Relaxed surfaces of TiMg2B6 (P6/mmm)

Miller indices refer to the conventional cell with roughly a = 3.0 Å, c = 30.8 Å. A slab's termination, or an adsorbate's site, needn't be the most stable one. Unless it was free, the lattice is the bulk crystal's, which may come from another functional.

A (0001) slab (36 B, 12 Mg and 6 Ti atoms), relaxed in r2SCAN with the first 40 atoms held:
54
Lattice="3.05 0 0 0 5.2827 0 0 0 45.516" pbc="T T F"
B 1.525 0.88 12.615
B 0 1.761 12.615
B 0 3.522 12.615
B 1.525 4.402 12.615
Mg 0 0 14.371
Mg 1.525 2.641 14.371
B 1.525 0.88 16.134
B 0 1.761 16.134
B 0 3.522 16.134
B 1.525 4.402 16.134
Mg 0 0 17.897
Mg 1.525 2.641 17.897
B 1.525 0.88 19.653
B 0 1.761 19.653
B 0 3.522 19.653
B 1.525 4.402 19.653
Mg 0 0 21.409
Mg 1.525 2.641 21.409
B 1.525 0.88 23.173
B 0 1.761 23.173
B 0 3.522 23.173
B 1.525 4.402 23.173
Mg 0 0 24.918
Mg 1.525 2.641 24.918
B 1.525 0.88 26.74
B 0 1.761 26.74
B 0 3.522 26.74
B 1.525 4.402 26.74
Ti 0 0 28.344
Ti 1.525 2.641 28.344
B 1.525 0.88 29.937
B 0 1.761 29.937
B 0 3.522 29.937
B 1.525 4.402 29.937
Ti 0 0 31.542
Ti 1.525 2.641 31.542
B 1.525 0.88 33.147
B 0 1.761 33.147
B 0 3.522 33.147
B 1.525 4.402 33.147
Mg 0 0 7.532
B 1.525 0.93 9.088
B 0 1.769 9.102
B 0 3.514 9.102
B 1.525 4.353 9.088
Mg 1.525 2.641 10.842
Mg 0 0 10.853
Ti 0 0 34.769
Ti 1.525 2.641 34.767
B 1.525 0.868 36.316
B 0 1.74 36.326
B 0 3.543 36.326
B 1.525 4.415 36.316
Mg 1.525 2.641 37.955

A (0001) slab (18 B, 6 Mg and 3 Ti atoms), relaxed in r2SCAN with the first 18 atoms held:
27
Lattice="3.05 0 0 -1.525 2.6414 0 0 0 43.6937" pbc="T T F"
Ti 0 0 12.152
B 1.525 0.88 13.756
B 0 1.761 13.756
Ti 0 0 15.349
B 1.525 0.88 16.953
B 0 1.761 16.953
Mg 0 0 18.776
B 1.525 0.88 20.521
B 0 1.761 20.521
Mg 0 0 22.284
B 1.525 0.88 24.041
B 0 1.761 24.041
Mg 0 0 25.796
B 1.525 0.88 27.56
B 0 1.761 27.56
Mg 0 0 29.323
B 1.525 0.88 31.078
B 0 1.761 31.078
B 1.525 0.88 7.397
B 0 1.761 7.397
Ti 0 0 8.885
B 1.525 0.88 10.537
B 0 1.761 10.537
Mg 0 0 32.818
B 1.525 0.88 34.589
B 0 1.761 34.589
Mg 0 0 36.3
